Relaxed surfaces of YSi2Cu (Cmcm)

Miller indices refer to the conventional cell with roughly a = 4.0 Å, b = 17.1 Å, c = 4.0 Å. A slab's termination, or an adsorbate's site, needn't be the most stable one. Unless it was free, the lattice is the bulk crystal's, which may come from another functional.

A (150) slab (10 Cu, 20 Si and 10 Y atoms), relaxed in r2SCAN+rVV10:
40
Lattice="4.0218 0 0 0 12.9901 0 0 0 26.8056" pbc="T T F"
Si 1.005 10.344 7.699
Si 3.016 2.551 7.987
Cu 3.016 4.908 7.981
Y 3.016 8.181 8.331
Y 1.005 0.463 8.435
Si 1.005 5.959 8.361
Si 3.016 11.206 8.607
Cu 1.005 3.557 8.749
Cu 3.016 1.903 10.316
Si 1.005 7.256 10.358
Si 3.016 12.559 10.531
Y 3.016 5.025 10.79
Y 1.005 10.313 10.871
Si 1.005 2.781 11.07
Si 3.016 8.068 11.251
Cu 1.005 0.437 11.491
Cu 3.016 11.857 12.788
Si 1.005 4.208 12.954
Si 3.016 9.523 13.085
Y 3.016 1.989 13.404
Y 1.005 7.226 13.402
Si 1.005 12.682 13.72
Si 3.016 5.006 13.851
Cu 1.005 10.348 14.018
Cu 3.016 8.777 15.315
Si 1.005 1.146 15.554
Si 3.016 6.433 15.736
Y 3.016 11.891 15.934
Y 1.005 4.189 16.016
Si 1.005 9.646 16.275
Si 3.016 1.958 16.447
Cu 1.005 7.311 16.49
Cu 3.016 5.658 18.057
Si 1.005 10.999 18.199
Si 3.016 3.255 18.445
Y 3.016 8.751 18.371
Y 1.005 1.034 18.474
Cu 1.005 4.307 18.825
Si 1.005 6.664 18.819
Si 3.016 11.86 19.106

A (131) slab (10 Cu, 20 Si and 10 Y atoms), relaxed in r2SCAN+rVV10:
40
Lattice="5.6687 0 0 -1.4457 9.3312 0 0 0 26.7754" pbc="T T F"
Si 2.12 0.255 7.542
Si 0.56 3.959 7.875
Y 4.988 1.285 8.266
Si 2.172 2.378 8.48
Cu -0.643 7.902 8.483
Cu 2.004 7.932 8.484
Y 3.514 5.043 8.586
Si 0.69 6.046 8.866
Si 3.523 8.297 10.168
Si 3.46 2.759 10.47
Y 2.111 0.111 10.784
Cu -0.672 6.555 10.847
Cu 2.033 6.576 10.835
Y 0.667 3.749 11.003
Si 4.951 1.086 11.208
Si 3.514 4.845 11.526
Si 0.687 7.05 12.7
Si 0.685 1.493 13.024
Y 3.513 8.127 13.238
Cu -0.761 5.32 13.385
Cu 2.13 5.302 13.39
Y 3.526 2.495 13.537
Si 0.685 9.129 13.751
Si 0.683 3.572 14.075
Si 3.524 5.778 15.25
Si 3.533 0.205 15.568
Y 0.703 6.874 15.772
Cu 5.005 4.046 15.941
Cu 2.041 4.068 15.928
Y 0.705 1.18 15.991
Si 3.578 7.864 16.305
Si 3.516 2.326 16.608
Si 0.68 4.577 17.909
Y 3.524 5.58 18.19
Cu 2.013 2.72 18.293
Cu 5.034 2.691 18.291
Si -0.803 8.244 18.295
Y 3.496 0.006 18.51
Si 0.809 6.663 18.9
Si 0.695 1.036 19.233

A (061) slab (10 Cu, 20 Si and 10 Y atoms), relaxed in r2SCAN+rVV10:
40
Lattice="3.9949 0 0 -1.9975 14.6482 0 0 0 25.5517" pbc="T T F"
Si -0.001 2.454 7.777
Cu -0.001 0.103 7.971
Y 1.997 4.609 8.044
Si -0.001 6.871 8.005
Si -0.001 9.253 8.147
Si -0.001 13.715 8.445
Y 1.997 11.47 8.558
Cu 1.996 1.531 8.669
Cu 0.001 3.298 10.037
Si 0 5.659 10.022
Y 1.998 7.917 10.143
Si 0 10.145 10.331
Si 0.001 12.523 10.492
Y 0 0.196 10.798
Si 1.998 2.487 10.922
Cu 1.997 4.868 11.113
Cu -0.001 6.486 12.214
Si 0.001 8.853 12.279
Y 1.998 11.21 12.413
Si 0 13.468 12.656
Si 1.997 1.18 12.896
Y 0 3.438 13.138
Si 1.997 5.795 13.273
Cu 1.998 8.162 13.338
Cu 0 9.78 14.439
Si 0 12.161 14.63
Y 1.998 14.452 14.754
Si 1.997 2.125 15.06
Si 1.997 4.503 15.22
Y 0 6.731 15.409
Si 1.998 8.989 15.53
Cu 1.997 11.35 15.514
Cu 0.001 13.117 16.883
Y 0 3.178 16.994
Si 1.998 0.934 17.107
Si 1.998 5.396 17.404
Si 1.998 7.777 17.547
Y 0.001 10.039 17.507
Cu 1.998 14.545 17.581
Si 1.998 12.194 17.775

A (170) slab (12 Cu, 24 Si and 12 Y atoms), relaxed in r2SCAN+rVV10:
48
Lattice="4.0218 0 0 0 16.2634 0 0 0 26.6603" pbc="T T F"
Si 3.016 6.408 7.659
Si 3.016 10.781 7.655
Y 1.005 8.616 7.76
Cu 3.016 13.103 8.043
Si 1.005 2.228 8.603
Cu 1.005 11.641 8.631
Si 1.005 14.084 8.588
Y 3.016 0.019 8.865
Si 3.016 2.968 9.61
Y 1.005 5.231 9.57
Si 3.016 7.502 9.679
Cu 3.016 9.855 9.86
Si 1.005 15.086 10.749
Cu 1.005 8.175 10.833
Si 1.005 10.538 10.79
Y 3.016 12.821 10.832
Y 1.005 1.793 11.733
Si 3.016 4.107 11.684
Si 3.016 15.782 11.736
Cu 3.016 6.466 11.804
Cu 1.005 4.702 12.812
Si 1.005 11.696 12.834
Si 1.005 7.087 12.898
Y 3.016 9.425 12.908
Si 3.016 0.692 13.762
Cu 3.016 3.076 13.848
Si 3.016 12.346 13.826
Y 1.005 14.617 13.752
Cu 1.005 1.313 14.857
Y 3.016 5.985 14.928
Si 1.005 8.26 14.924
Si 1.005 3.672 14.977
Y 1.005 11.221 15.828
Cu 3.016 15.867 15.828
Si 3.016 8.956 15.911
Si 3.016 13.504 15.871
Cu 1.005 14.187 16.8
Si 1.005 0.276 16.981
Si 1.005 4.81 17.05
Y 3.016 2.548 17.09
Y 1.005 7.76 17.795
Cu 3.016 12.401 18.029
Si 3.016 5.55 18.057
Si 3.016 9.958 18.072
Cu 1.005 10.94 18.617
Y 3.016 15.426 18.9
Si 1.005 1.371 19.001
Si 1.005 13.261 19.005
